Relaxed structures: β-Ga2O3/β-Al1.5Ga0.5O3 on β-Al1.25Ga0.75O3(010)

Each layer is strained to the substrate's lattice, and an alloy is one ordered cell. In a superlattice, the layers' middles were held while the interfaces relaxed.

A superlattice of the two layers (Al21Ga35O84), relaxed in r2SCAN:
140
Lattice="5.69 0 0 -2.8887 11.6214 0 0 0 21.0243" pbc="T T T"
O 0.139 1.853 0.022
O 2.737 1.997 0.007
O 0.123 9.64 0.004
O 2.633 9.708 0.021
O 4.221 0.063 1.443
O 4.053 3.883 1.447
Ga -0.027 4.734 1.447
Ga 2.808 6.848 1.445
Al 1.349 1.823 1.467
O 1.552 3.741 1.451
O -1.296 7.746 1.501
O 1.26 7.874 1.507
Al 1.452 9.81 1.477
O -1.408 11.597 1.502
Al 4.274 1.043 2.915
O 0.16 1.844 2.926
O 2.727 1.985 2.922
Al 2.894 3.913 2.923
O 0.027 5.833 2.911
O 2.764 5.769 2.922
Al -0.086 7.698 2.93
O 0.078 9.643 2.921
O 2.636 9.799 2.927
Al -1.469 10.571 2.928
O 4.214 0.071 4.386
Al 1.346 1.796 4.386
O 1.549 3.733 4.386
O 4.066 3.869 4.386
Ga -0.022 4.75 4.386
Ga 2.823 6.872 4.386
O -1.265 7.752 4.386
O 1.252 7.888 4.386
Al 1.455 9.825 4.386
O -1.413 11.55 4.386
Al 4.272 1.049 5.848
O 0.165 1.83 5.848
O 2.723 1.979 5.848
Al 2.891 3.911 5.848
O 0.032 5.847 5.848
O 2.77 5.775 5.848
Al -0.09 7.71 5.848
O 0.079 9.642 5.848
O 2.636 9.791 5.848
Al -1.47 10.573 5.848
O 4.207 0.058 7.305
Al 1.349 1.799 7.3
O 1.551 3.741 7.307
O 4.065 3.889 7.307
Ga -0.018 4.756 7.319
Ga 2.825 6.866 7.319
O -1.263 7.749 7.312
O 1.252 7.884 7.308
Al 1.455 9.818 7.308
O -1.416 11.545 7.317
O 0.126 1.848 8.723
O 2.739 1.993 8.739
Al 4.257 1.033 8.768
Al 2.898 3.922 8.768
O 0.032 5.849 8.791
O 2.777 5.782 8.794
Al -0.088 7.705 8.773
O 0.076 9.632 8.78
O 2.633 9.775 8.775
Al -1.475 10.552 8.771
O 4.222 0.032 10.223
Ga 1.31 1.823 10.249
O 1.557 3.793 10.216
O 4.09 3.866 10.223
O -1.282 7.751 10.222
O 1.258 7.877 10.212
Al 1.454 9.79 10.24
O -1.423 11.54 10.225
Ga -0.019 4.768 10.267
Ga 2.814 6.871 10.266
O 0.125 9.635 11.735
O 2.62 9.706 11.722
Ga 4.251 1.013 11.771
O 0.132 1.927 11.782
O 2.686 1.989 11.785
Ga 2.936 3.945 11.776
O 0.018 5.775 11.797
O 2.788 5.856 11.793
Ga -0.128 7.681 11.772
Ga -1.471 10.564 11.771
O 4.228 0.037 13.324
Ga 1.311 1.85 13.316
O 1.558 3.806 13.315
O 4.108 3.864 13.318
Ga -0.01 4.767 13.325
Ga 2.817 6.854 13.325
O -1.308 7.776 13.313
O 1.246 7.818 13.312
Ga 1.495 9.764 13.305
O -1.441 11.564 13.311
Ga 4.258 1.037 14.859
O 0.138 1.945 14.859
O 2.688 1.998 14.859
Ga 2.934 3.951 14.859
O 0.01 5.767 14.859
O 2.791 5.854 14.859
Ga -0.133 7.67 14.859
O 0.113 9.623 14.859
O 2.663 9.676 14.859
Ga -1.457 10.584 14.859
O 4.235 0.043 16.4
Ga 1.311 1.859 16.4
O 1.557 3.812 16.4
O 4.107 3.865 16.4
Ga -0.013 4.773 16.4
Ga 2.814 6.848 16.4
O -1.306 7.756 16.4
O 1.244 7.809 16.4
Ga 1.49 9.762 16.4
O -1.434 11.578 16.4
Ga 4.258 1.032 17.95
O 0.135 1.953 17.945
O 2.686 1.997 17.939
Ga 2.941 3.937 17.948
O 0.005 5.759 17.942
O 2.783 5.838 17.93
Ga -0.128 7.67 17.943
O 0.118 9.627 17.941
O 2.655 9.693 17.944
Ga -1.454 10.576 17.93
O 4.238 0.091 19.526
Ga 1.304 1.843 19.496
O 1.56 3.79 19.534
O 4.076 3.859 19.524
Ga -0.026 4.743 19.467
Ga 2.808 6.831 19.469
O -1.322 7.768 19.467
O 1.249 7.821 19.47
Ga 1.49 9.791 19.489
O -1.424 11.57 19.463
Al 4.261 1.052 21.008
Al 2.896 3.919 20.996
O 0.023 5.779 20.969
O 2.781 5.784 20.972
Ga -0.126 7.68 20.992
Ga -1.468 10.584 21.004
